Relaxed structures: Hf3P2S3

In Hf3P2S3, every Hf atom was replaced by Ti, Zr or Sn. Each began in the structure of Hf3P2S3, and the atoms and the lattice relaxed within its symmetry.

Ti3P2S3 (P-62m), held on the lattice of Hf3P2S3, relaxed in PBEsol (VASP):
{"group": "P-62m", "cell": {"a": 7.023, "c": 3.499}, "sites": [["P", "2c", "1/3", "2/3", 0], ["S", "3g", 0, 0.2641, 0.5], ["Ti", "3g", 0, 0.6042, 0.5]]}
